Relaxed structures: amorphous In43Sn38Si19 oxide

A learned potential made each cell by melting and quenching, and DFT then relaxed it at 0 K.

A cell of the glass, with its volume free (In16O66Si7Sn14), relaxed in r2SCAN+rVV10:
103
Lattice="10.9224 0 0 0 10.9224 0 0 0 10.9224" pbc="T T T"
Sn 0.845 7.551 0.103
Si 6.649 0.71 0.202
In 8.543 5.54 0.289
Sn 3.329 5.03 0.377
Sn 7.084 8.421 0.702
O 5.082 0.807 0.784
O 1.332 0.547 0.946
O 0.185 3.165 0.951
O 10.321 6.32 1.004
Sn 9.134 2.453 1.152
O 4.948 4.008 1.188
In 3.962 8.631 1.297
In 9.996 10.374 1.377
O 7.382 1.508 1.461
O 4.261 6.502 1.574
O 7.311 6.489 1.781
O 2.193 4.945 2.001
O 1.552 7.617 1.959
O 8.622 8.84 2.007
Sn 0.254 4.918 2.204
O 5.848 9.064 2.174
O 9.236 4.165 2.406
Sn 1.279 1.676 2.595
In 5.365 2.182 2.566
Sn 5.641 5.418 2.615
O 10.136 1.169 2.711
O 3.189 2.177 2.683
O 2.892 9.675 2.66
O 6.931 3.834 2.808
Si 1.623 8.791 3.114
O 0.131 9.49 3.057
In 8.855 7.271 3.41
O 0.735 3.49 3.667
O 10.591 6.16 3.726
In 2.887 3.965 3.761
Si 8.222 4.048 3.763
In 6.373 9.782 3.964
O 4.906 3.797 4.078
O 6.204 0.963 4.163
O 1.541 0.582 4.313
O 5.527 6.525 4.312
O 8.653 2.773 4.609
O 8.091 5.461 4.573
In 10.545 10.875 4.637
O 1.883 8.268 4.655
O 2.483 5.639 4.85
O 7.688 8.307 4.879
O 4.65 9.218 5.036
O 8.597 10.812 5.065
In 0.537 5.102 5.332
In 3.779 7.188 5.281
Sn 7.564 1.469 5.687
O 2.648 2.966 5.724
O 10.411 9.177 5.943
Sn 2.225 1.091 6.126
In 4.676 3.106 6.106
In 6.741 6.319 6.113
O 4.209 0.93 6.497
O 0.23 1.353 6.538
O 6.609 2.908 6.594
Sn 1.172 8.267 6.601
Sn 8.453 9.253 6.57
O 10.502 3.987 6.758
O 4.82 5.321 6.838
Sn 4.97 9.978 6.818
O 6.863 10.633 6.762
O 0.439 6.466 6.866
O 2.071 10.169 6.962
O 8.484 7.307 7.219
O 3.082 7.738 7.229
O 5.887 8.032 7.209
Si 10.363 2.502 7.389
O 8.813 2.009 7.508
O 2.538 4.508 7.954
O 7.421 5.233 8.09
Si 4.071 4.791 8.217
O 9.029 9.749 8.421
O 4.885 3.389 8.545
In 0.671 5.098 8.496
In 7.29 3.162 8.634
Si 8.412 6.446 8.592
O 0.622 8.526 8.615
O 4.336 9.851 8.694
O 0.129 2.878 8.862
In 4.656 7.704 8.851
Sn 2.35 10.072 9
O 9.782 5.855 9.237
Si 10.409 9.615 9.173
O 0.457 10.918 9.218
O 2.658 1.098 9.259
O 4.334 5.74 9.543
O 6.444 1.577 9.74
O 7.781 7.148 9.979
In 4.306 2.048 10.104
Sn 0.949 1.813 10.346
O 1.659 5.916 10.292
O 2.495 8.736 10.516
O 8.264 3.631 10.606
O 2.66 3.215 10.651
O 5.341 8.25 10.688
O 10.329 8.971 10.715
O 9.781 1.029 10.862
O 7.409 10.245 10.875

A cell of the glass, with its volume free (In16O66Si7Sn14), relaxed in r2SCAN+rVV10:
103
Lattice="11.0433 0 0 0 11.0433 0 0 0 11.0433" pbc="T T T"
O 1.451 0.777 0.237
Sn 2.376 2.701 0.248
In 10.461 1.575 0.541
O 0.321 3.475 0.482
O 0.252 6.161 0.547
O 0.291 8.662 0.734
Si 10.351 4.763 0.76
O 5.418 8.691 0.901
In 6.337 4.676 0.972
Sn 4.684 10.683 0.978
O 8.277 9.304 1.107
In 3.014 6.12 1.23
O 7.527 6.398 1.151
O 8.925 2.642 1.394
Sn 1.177 10.216 1.678
O 3.056 9.996 1.914
O 4.721 5.213 2.021
O 10.568 0.21 2.133
Sn 6.996 8.068 2.093
O 2.678 2.543 2.234
O 9.943 5.169 2.303
Sn 10.872 7.21 2.313
O 6.572 3.148 2.393
O 1.647 5.004 2.372
O 5.272 0.572 2.571
Si 8.078 2.609 2.733
In 8.849 10.355 2.899
O 9.145 7.996 3.034
O 3.177 7.053 3.122
Si 2.183 3.781 3.2
O 0.785 8.892 3.224
In 4.697 2.241 3.504
O 6.986 9.569 3.466
O 8.012 1.182 3.561
O 5.852 7.325 3.59
Sn 4.562 5.79 3.953
O 8.659 3.426 4.093
O 3.519 4.013 4.122
O 1.024 3.223 4.243
O 0.269 6.596 4.235
In 2.32 8.238 4.547
In 10.248 4.776 4.566
O 0.489 0.764 4.826
O 6.048 4.762 4.752
O 3.053 1.448 4.905
Sn 5.721 8.913 4.855
O 9.541 10.072 4.917
In 9.872 7.962 5.029
O 3.879 9.59 5
O 5.713 1.804 5.323
Si 1.553 1.95 5.258
Sn 7.606 2.233 5.449
O 8.784 6.087 5.364
Si 10.329 0.176 5.696
O 3.706 6.676 5.672
Sn 7.059 5.551 6.235
O 6.55 7.554 6.164
O 1.061 8.659 6.177
In 4.345 0.338 6.253
O 9.228 1.284 6.272
O 6.167 10.223 6.322
O 1.305 2.373 6.746
O 10.762 4.908 6.688
O 7.708 3.672 6.807
O 9.418 8.165 7.011
Si 3.988 6.319 7.23
O 10.923 10.776 7.192
In 7.399 8.902 7.441
Si 1.204 9.693 7.404
O 2.513 10.673 7.379
O 5.406 5.463 7.48
Sn 10.032 6.457 7.793
O 3 5.143 7.862
In 1.102 3.94 8.046
O 4.046 7.664 8.139
O 4.64 1.255 8.19
O 8.119 5.792 8.246
O 8.319 10.442 8.305
Sn 9.513 0.971 8.39
O 10.248 2.792 8.758
O 7.685 1.843 8.875
In 8.376 3.783 8.911
O 0.626 5.997 8.862
O 1.078 9.14 8.9
In 2.857 0.532 9.248
O 2.118 2.535 9.311
In 4.474 4.685 9.325
O 6.748 8.457 9.433
O 9.705 7.605 9.61
Sn 5.863 1.616 9.703
Sn 4.653 8.094 10.031
O 6.163 3.611 10.115
Sn 0.731 7.594 10.12
O 4.016 10.016 10.123
O 9.814 0.24 10.221
In 7.859 6.762 10.173
In 8.063 10.052 10.319
O 5.507 6.224 10.358
O 9.115 4.813 10.693
O 2.748 7.421 10.702
O 6.459 0.222 10.947
O 4.124 1.537 10.934
O 3.184 4.472 10.921

A cell of the glass, with its volume free (In16O66Si7Sn14), relaxed in r2SCAN+rVV10:
103
Lattice="11.0301 0 0 0 11.0301 0 0 0 11.0301" pbc="T T T"
O 5.735 6.919 0.258
In 3.312 0.473 0.406
O 4.408 3.885 0.371
In 2.537 5.114 0.826
O 6.723 2.307 0.986
O 0.097 0.223 1.178
O 3.645 8.231 1.15
O 10.785 8.746 1.216
Si 5.285 2.951 1.363
In 10.255 5.111 1.416
O 8.785 3.741 1.531
O 7.678 9.327 1.529
Si 4.761 7.134 1.585
O 4.454 1.61 1.717
In 1.777 9.101 1.662
O 3.913 5.88 2.242
O 1.066 4.579 2.322
O 2.748 10.757 2.269
O 9.284 6.69 2.408
O 8.805 0.928 2.463
Si 10.415 0.676 2.569
O 5.659 3.789 2.742
O 5.793 7.729 2.662
In 7.774 2.817 3.131
O 1.107 7.624 3.058
O 0.051 2.004 3.172
Sn 10.125 8.355 3.175
In 7.377 10.544 3.162
In 7.437 6.684 3.541
In 4.121 0.837 3.639
O 5.39 10.225 3.629
O 10.691 10.392 3.584
O 3.196 2.861 3.713
Sn 1.23 3.372 4.032
Sn 4.338 4.594 4.028
O 7.891 4.746 3.977
O 8.223 8.616 3.996
O 6.472 1.531 4.304
In 4.69 8.508 4.395
O 5.305 6.288 4.558
O 2.479 5.036 4.712
Sn 1.212 6.553 4.765
O 10.93 4.789 4.895
O 8.888 2.63 5.095
O 10.521 7.575 5.071
O 8.45 10.865 5.126
O 2.921 7.931 5.278
O 3.245 0.095 5.369
O 1.147 1.798 5.541
In 10.544 0.371 5.633
Sn 9.007 4.633 5.62
O 5.337 4.255 5.938
O 7.885 6.542 5.878
Sn 7.575 1.418 6.104
O 5.81 8.357 6.149
In 7.716 9.064 6.066
Si 2.524 1.207 6.254
O 3.509 2.488 6.446
Sn 5.923 6.317 6.508
O 0.522 9.923 6.766
O 1.447 6.792 6.857
Si 2.929 7.516 6.891
Si 4.841 3.171 7.045
In 10.675 7.934 7.147
O 9.382 1.143 7.246
O 6.025 2.085 7.292
O 8.212 4.173 7.344
O 4.07 6.479 7.291
O 7.07 10.775 7.456
O 9.02 9.036 7.606
O 2.223 0.794 7.819
O 1.095 3.691 7.893
O 2.994 8.77 7.956
O 10.051 6.169 8.174
O 4.336 3.801 8.441
O 6.453 6.33 8.452
Sn 1.463 10.095 8.562
Sn 8.908 10.832 8.653
Sn 8.233 5.456 8.905
In 5.856 0.514 8.963
In 2.556 2.685 9.055
O 0.458 8.384 9.098
Sn 0.31 4.89 9.21
O 10.873 0.001 9.474
O 7.739 1.144 9.7
O 4.197 1.285 9.752
In 5.136 5.179 9.819
In 3.829 8.273 9.936
O 5.608 9.462 9.921
O 7.001 4.208 9.969
O 9.553 4.384 10.027
O 3.367 6.278 10.185
O 8.776 9.499 10.164
O 8.398 6.974 10.429
O 2.409 9.803 10.406
O 1.629 4.021 10.453
Sn 10.178 7.982 10.518
O 1.666 1.444 10.584
Si 0.139 0.989 10.775
O 10.071 2.09 10.785
Sn 8.253 2.842 10.799
O 0.222 6.257 10.915
Sn 7.105 8.53 10.914

A cell of the glass, with its volume free (In16O66Si7Sn14), relaxed in r2SCAN+rVV10:
103
Lattice="11.02 0 0 0 11.02 0 0 0 11.02" pbc="T T T"
O 9.671 8.279 0.032
O 8.1 0.376 0.227
In 3.436 2.045 0.167
O 3.505 8.437 0.15
Sn 2.159 9.856 0.183
Si 6.611 1.554 0.273
In 3.252 6.456 0.282
O 5.345 2.772 0.499
O 10.539 2.671 1.074
In 1.043 4.17 1.111
O 4.874 5.572 1.26
In 8.646 9.582 1.259
O 7.33 4.922 1.486
In 10.554 7.036 1.472
O 6.072 0.799 1.599
Sn 8.799 3.525 1.589
O 0.952 8.755 1.613
O 2.164 2.485 1.777
O 1.722 6.042 1.766
Sn 0.644 1.139 1.865
O 10.089 10.896 2.139
O 2.265 10.722 2.242
O 10.088 4.989 2.259
O 8.838 7.886 2.548
O 5.07 9.832 2.834
Si 1.741 9.338 2.942
O 8.236 2.279 3.027
Sn 5.914 5.471 3.037
Si 6.127 11.007 2.954
O 7.652 10.365 3.11
O 2.826 8.142 3.349
O 6.11 7.399 3.555
O 5.513 3.572 3.697
O 0.153 7.072 3.664
Sn 2.077 6.187 3.773
Sn 9.269 0.572 3.902
O 0.128 1.444 3.869
O 4.014 5.698 3.993
O 7.644 4.903 4.144
In 9.593 5.602 4.184
O 5.991 0.882 4.302
O 1.702 4.278 4.295
In 7.909 8.452 4.34
Sn 4.593 8.591 4.29
O 1.038 9.752 4.355
Sn 7.105 2.982 4.859
In 3.79 3.746 4.943
O 9.519 9.806 4.981
O 3.056 1.777 5.182
O 3.615 10.074 5.244
Sn 10.958 8.329 5.342
O 8.568 1.649 5.44
In 1.292 0.803 5.455
O 9.246 7.231 5.628
O 1.444 6.682 5.73
O 6.307 8.965 5.661
Sn 4.61 0.648 5.765
O 10.001 4.628 5.967
O 5.363 2.552 6.148
O 4.279 7.511 6.066
In 0.998 4.357 6.296
O 6.614 6.378 6.461
Si 5.808 7.715 6.631
O 0.423 2.328 6.711
O 7.548 3.767 6.774
O 3.063 4.584 6.838
O 0.945 8.792 7.053
In 9.371 2.739 7.206
In 8.407 5.74 7.169
In 2.656 7.154 7.36
O 1.702 0.213 7.501
O 5.167 0.299 7.635
O 7.886 1.434 8.016
In 6.083 2.361 8.116
Si 1.787 9.739 8.079
O 5.727 8.194 8.194
O 3.311 9.199 8.222
O 0.147 6.655 8.417
O 9.641 10.156 8.394
O 1.022 4.218 8.627
O 8.247 7.47 8.584
O 9.426 4.653 8.664
In 1.083 1.776 8.801
Sn 3.222 4.306 8.849
O 3.054 2.305 9.07
O 5.294 4.056 9.099
O 3.229 6.293 9.111
In 10.162 8.337 9.067
O 10.163 2.012 9.193
Si 10.853 5.246 9.182
Sn 5.021 10.161 9.277
Sn 8.861 0.546 9.431
Si 6.847 7.735 9.376
O 1.093 9.395 9.521
O 6.041 0.96 9.875
O 6.418 6.406 10.134
O 6.627 9.162 10.191
O 3.702 11.005 10.534
O 10.947 5.459 10.795
O 2.829 4.314 10.867
Sn 6.069 4.608 10.935
O 1.171 0.64 10.96
O 7.693 2.837 10.988
